Relaxed structures: Cmme Pb2OClF(010) on Fm-3m LaN(100)

2 cells of Pb2OClF(010) on 5 of LaN(100), with [101] along [01-3]; the film is strained by +3.3% and +3.1% in the plane and −2.4% along its normal. The learned potential PET-MAD placed the film on the substrate, for up to three pairs of terminations. DFT then relaxed up to 6 Å on each side of the interface, with the rest of the substrate held and the rest of the film rigid, and the same atoms of each slab alone.

The interface (12 Cl, 12 F, 45 La, 45 N, 12 O and 24 Pb atoms), relaxed in r2SCAN+rVV10:
150
Lattice="3.7406 7.4812 0 -7.4812 3.7406 0 0 0 56" pbc="T T F"
La -7.479 3.743 7.588
La -3.738 3.743 7.588
La 0.002 3.743 7.588
La -3.738 7.483 7.588
La 0.002 7.484 7.588
N -1.877 1.858 7.681
N -5.617 5.598 7.681
N -1.877 5.598 7.681
N 1.864 5.598 7.681
N -1.877 9.339 7.681
N -0.004 0.003 10.033
N -3.744 3.743 10.033
N -0.004 3.743 10.033
N -3.744 7.484 10.033
N -0.004 7.484 10.033
La -1.868 1.871 10.114
La -5.608 5.611 10.114
La -1.868 5.611 10.114
La 1.873 5.611 10.114
La -1.868 9.352 10.114
La 0 0 12.709
N -1.87 1.87 12.709
La -3.741 3.741 12.709
La 0 3.741 12.709
N -5.611 5.611 12.709
N -1.87 5.611 12.709
N 1.87 5.611 12.709
La -3.741 7.481 12.709
La 0 7.481 12.709
N -1.87 9.351 12.709
N 0 0 15.354
La -1.87 1.87 15.354
N -3.741 3.741 15.354
N 0 3.741 15.354
La -5.611 5.611 15.354
La -1.87 5.611 15.354
La 1.87 5.611 15.354
N -3.741 7.481 15.354
N 0 7.481 15.354
La -1.87 9.351 15.354
La 0 0 17.999
N -1.87 1.87 17.999
La -3.741 3.741 17.999
La 0 3.741 17.999
N -5.611 5.611 17.999
N -1.87 5.611 17.999
N 1.87 5.611 17.999
La -3.741 7.481 17.999
La 0 7.481 17.999
N -1.87 9.351 17.999
N 0 0 20.644
La -1.87 1.87 20.644
N -3.741 3.741 20.644
N 0 3.741 20.644
La -5.611 5.611 20.644
La -1.87 5.611 20.644
La 1.87 5.611 20.644
N -3.741 7.481 20.644
N 0 7.481 20.644
La -1.87 9.351 20.644
La 0 0 23.289
N -1.87 1.87 23.289
La -3.741 3.741 23.289
La 0 3.741 23.289
N -5.611 5.611 23.289
N -1.87 5.611 23.289
N 1.87 5.611 23.289
La -3.741 7.481 23.289
La 0 7.481 23.289
N -1.87 9.351 23.289
La -1.873 1.87 25.958
N -3.76 3.747 26.043
N 0.01 3.74 26.001
La -5.612 5.602 25.968
La -1.864 5.623 25.957
La 1.888 5.605 25.968
N 0.011 7.502 26.043
La -1.869 9.354 25.974
N -3.72 7.479 26.053
N -3.738 11.203 26.054
N -1.954 2.028 28.337
N -1.704 5.692 28.331
N 1.941 5.437 28.356
N -5.772 5.534 28.364
N -1.861 9.358 28.433
La -3.718 3.734 28.535
La -0.003 3.744 28.495
La 0.005 7.476 28.533
La -7.466 3.754 28.556
La -3.736 7.484 28.55
Cl -3.662 5.604 31.107
Cl 1.901 7.505 31.116
Pb -6.184 4.797 32.199
Pb -2.82 2.716 32.294
Pb -0.716 6.608 32.302
Pb -4.752 8.468 32.271
F -0.878 1.972 33.518
O -4.62 3.726 33.508
F -1.738 4.649 33.521
O 0.976 5.586 33.524
O -5.579 6.585 33.494
F -2.718 7.553 33.515
O 0.028 8.442 33.535
F -3.648 10.227 33.514
Pb -3.848 5.571 34.706
Pb 1.759 7.436 34.727
Pb 0.254 3.793 34.803
Pb -1.64 9.447 34.791
Cl -2.859 2.776 36.557
Cl -6.208 4.783 36.556
Cl -0.597 6.653 36.556
Cl -4.73 8.387 36.557
Pb 0.313 3.827 38.351
Pb -3.772 5.604 38.351
Pb 1.839 7.474 38.351
Pb -1.558 9.438 38.351
F -0.79 1.907 39.596
O -4.536 3.782 39.594
F -1.73 4.717 39.605
O 1.075 5.652 39.594
O -5.469 6.587 39.606
F -2.661 7.518 39.596
O 0.142 8.457 39.606
F -3.6 10.328 39.605
Pb -2.837 2.797 40.847
Pb -6.234 4.762 40.848
Pb -0.624 6.632 40.848
Pb -4.708 8.408 40.847
Cl 0.338 3.848 42.639
Cl -3.795 5.581 42.641
Cl 1.816 7.452 42.641
Cl -1.532 9.459 42.639
Pb -2.797 2.82 44.443
Pb -4.668 8.431 44.443
Pb -6.202 4.803 44.497
Pb -0.591 6.673 44.497
F -0.758 2.012 45.707
O -4.471 3.793 45.723
F -1.646 4.683 45.699
O 1.14 5.664 45.723
O -5.423 6.644 45.724
F -2.628 7.623 45.707
O 0.188 8.514 45.724
F -3.516 10.294 45.699
Pb 0.275 3.842 46.948
Pb -1.595 9.453 46.948
Pb -3.84 5.587 47.018
Pb 1.771 7.457 47.018
Cl -6.145 4.822 48.418
Cl -0.534 6.693 48.418

The strained slab of Cmme Pb2OClF(010) alone (12 Cl, 12 F, 12 O and 24 Pb atoms), relaxed in r2SCAN+rVV10:
60
Lattice="3.7406 7.4812 0 -7.4812 3.7406 0 0 0 30.72" pbc="T T F"
Cl -3.853 5.56 6.627
Cl 1.759 7.431 6.628
Pb -2.802 2.793 8.027
Pb -6.168 4.788 7.964
Pb -0.556 6.658 7.964
Pb -4.672 8.403 8.027
O -4.598 3.721 9.249
O 1.012 5.591 9.249
O -5.551 6.582 9.249
O 0.06 8.453 9.249
F -0.887 1.962 9.269
F -1.767 4.605 9.268
F -2.757 7.573 9.269
F -3.637 10.216 9.269
Pb 0.264 3.816 10.533
Pb -3.814 5.574 10.461
Pb 1.797 7.444 10.461
Pb -1.606 9.427 10.533
Cl -2.851 2.757 12.315
Cl -6.199 4.764 12.313
Cl -0.589 6.634 12.313
Cl -4.721 8.367 12.315
Pb 0.321 3.808 14.109
Pb -3.764 5.585 14.109
Pb 1.847 7.455 14.109
Pb -1.55 9.419 14.109
F -0.782 1.888 15.354
O -4.527 3.763 15.352
F -1.722 4.698 15.362
O 1.083 5.633 15.352
O -5.46 6.568 15.363
F -2.652 7.499 15.354
O 0.15 8.438 15.363
F -3.592 10.309 15.362
Pb -2.829 2.778 16.605
Pb -6.226 4.743 16.605
Pb -0.615 6.613 16.605
Pb -4.699 8.389 16.605
Cl 0.347 3.829 18.397
Cl -3.786 5.562 18.398
Cl 1.825 7.432 18.398
Cl -1.524 9.44 18.397
Pb -2.789 2.801 20.201
Pb -4.66 8.412 20.201
Pb -6.194 4.784 20.254
Pb -0.583 6.654 20.254
F -0.75 1.993 21.464
O -4.463 3.774 21.481
F -1.638 4.664 21.457
O 1.148 5.645 21.481
O -5.414 6.625 21.482
F -2.62 7.604 21.464
O 0.196 8.495 21.482
F -3.508 10.275 21.457
Pb 0.283 3.823 22.706
Pb -1.587 9.434 22.706
Pb -3.832 5.568 22.775
Pb 1.779 7.438 22.775
Cl -6.136 4.803 24.175
Cl -0.526 6.674 24.175
